Relaxed structures: SrCaS6

In SrCaS6, every S atom was replaced by Se or Te. Each began in the structure of SrCaS6, and the atoms and the lattice relaxed within its symmetry.

SrCaS6 (P-4), relaxed in r2SCAN+SOC (our DFT code):
{"group": "P-4", "cell": {"a": 6.676, "c": 3.867}, "sites": [["Ca", "1a", 0, 0, 0], ["S", "2g", 0, 0.5, 0.8197], ["S", "4h", 0.1797, 0.6941, 0.5346], ["Sr", "1c", 0.5, 0.5, 0]]}

SrCaS6 (P-4), relaxed in AM05 (SIESTA):
{"group": "P-4", "cell": {"a": 6.63, "c": 3.784}, "sites": [["Ca", "1a", 0, 0, 0], ["S", "2g", 0, 0.5, 0.8151], ["S", "4h", 0.1829, 0.6971, 0.5168], ["Sr", "1c", 0.5, 0.5, 0]]}

SrCaSe6 (P-4), relaxed in PBEsol (our DFT code):
{"group": "P-4", "cell": {"a": 7.017, "c": 3.842}, "sites": [["Ca", "1a", 0, 0, 0], ["Se", "2g", 0, 0.5, 0.8565], ["Se", "4h", 0.1937, 0.7059, 0.4975], ["Sr", "1c", 0.5, 0.5, 0]]}

SrCaSe6 (P-4), relaxed in LDA (VASP):
{"group": "P-4", "cell": {"a": 6.949, "c": 3.79}, "sites": [["Ca", "1a", 0, 0, 0], ["Se", "2g", 0, 0.5, 0.8645], ["Se", "4h", 0.1939, 0.707, 0.4953], ["Sr", "1c", 0.5, 0.5, 0]]}

SrCaSe6 (P-4), relaxed in r2SCAN+SOC (our DFT code):
{"group": "P-4", "cell": {"a": 7.129, "c": 3.976}, "sites": [["Ca", "1a", 0, 0, 0], ["Se", "2g", 0, 0.5, 0.8487], ["Se", "4h", 0.1921, 0.705, 0.5204], ["Sr", "1c", 0.5, 0.5, 0]]}

SrCaSe6 (P-4), relaxed in AM05 (SIESTA):
{"group": "P-4", "cell": {"a": 7.1, "c": 3.874}, "sites": [["Ca", "1a", 0, 0, 0], ["Se", "2g", 0, 0.5, 0.8692], ["Se", "4h", 0.1953, 0.708, 0.5046], ["Sr", "1c", 0.5, 0.5, 0]]}

SrCaTe6 (P-4), relaxed in PBEsol (our DFT code):
{"group": "P-4", "cell": {"a": 7.708, "c": 4.091}, "sites": [["Ca", "1a", 0, 0, 0], ["Sr", "1c", 0.5, 0.5, 0], ["Te", "2g", 0, 0.5, 0.9173], ["Te", "4h", 0.2013, 0.7121, 0.4831]]}

SrCaTe6 (P-4), relaxed in LDA (VASP):
{"group": "P-4", "cell": {"a": 7.641, "c": 4.054}, "sites": [["Ca", "1a", 0, 0, 0], ["Sr", "1c", 0.5, 0.5, 0], ["Te", "2g", 0, 0.5, 0.9252], ["Te", "4h", 0.202, 0.7136, 0.4836]]}

SrCaTe6 (P-4), relaxed in r2SCAN+SOC (our DFT code):
{"group": "P-4", "cell": {"a": 7.868, "c": 4.222}, "sites": [["Ca", "1a", 0, 0, 0], ["Sr", "1c", 0.5, 0.5, 0], ["Te", "2g", 0, 0.5, 0.8727], ["Te", "4h", 0.2024, 0.713, 0.4895]]}

SrCaTe6 (P-4), relaxed in AM05 (SIESTA):
{"group": "P-4", "cell": {"a": 7.784, "c": 4.1}, "sites": [["Ca", "1a", 0, 0, 0], ["Sr", "1c", 0.5, 0.5, 0], ["Te", "2g", 0, 0.5, 0.9658], ["Te", "4h", 0.2, 0.7112, 0.4924]]}

SrCaSe6 (P-4), held on the lattice of SrCaS6, relaxed in r2SCAN (our DFT code):
{"group": "P-4", "cell": {"a": 6.676, "c": 3.868}, "sites": [["Ca", "1a", 0, 0, 0], ["Se", "2g", 0, 0.5, 0.8694], ["Se", "4h", 0.1981, 0.7103, 0.5139], ["Sr", "1c", 0.5, 0.5, 0]]}

SrCaSe6 (P-4), held on the lattice of SrCaS6, relaxed in PBEsol (our DFT code):
{"group": "P-4", "cell": {"a": 6.575, "c": 3.755}, "sites": [["Ca", "1a", 0, 0, 0], ["Se", "2g", 0, 0.5, 0.8942], ["Se", "4h", 0.1989, 0.7109, 0.5038], ["Sr", "1c", 0.5, 0.5, 0]]}

SrCaSe6 (P-4), held on the lattice of SrCaS6, relaxed in LDA (VASP):
{"group": "P-4", "cell": {"a": 6.506, "c": 3.699}, "sites": [["Ca", "1a", 0, 0, 0], ["Se", "2g", 0, 0.5, 0.905], ["Se", "4h", 0.1989, 0.7118, 0.5025], ["Sr", "1c", 0.5, 0.5, 0]]}

SrCaSe6 (P-4), held on the lattice of SrCaS6, relaxed in r2SCAN+SOC (our DFT code):
{"group": "P-4", "cell": {"a": 6.676, "c": 3.867}, "sites": [["Ca", "1a", 0, 0, 0], ["Se", "2g", 0, 0.5, 0.8697], ["Se", "4h", 0.1983, 0.7105, 0.5141], ["Sr", "1c", 0.5, 0.5, 0]]}

SrCaSe6 (P-4), held on the lattice of SrCaS6, relaxed in AM05 (SIESTA):
{"group": "P-4", "cell": {"a": 6.63, "c": 3.784}, "sites": [["Ca", "1a", 0, 0, 0], ["Se", "2g", 0, 0.5, 0.9034], ["Se", "4h", 0.2016, 0.7137, 0.5066], ["Sr", "1c", 0.5, 0.5, 0]]}
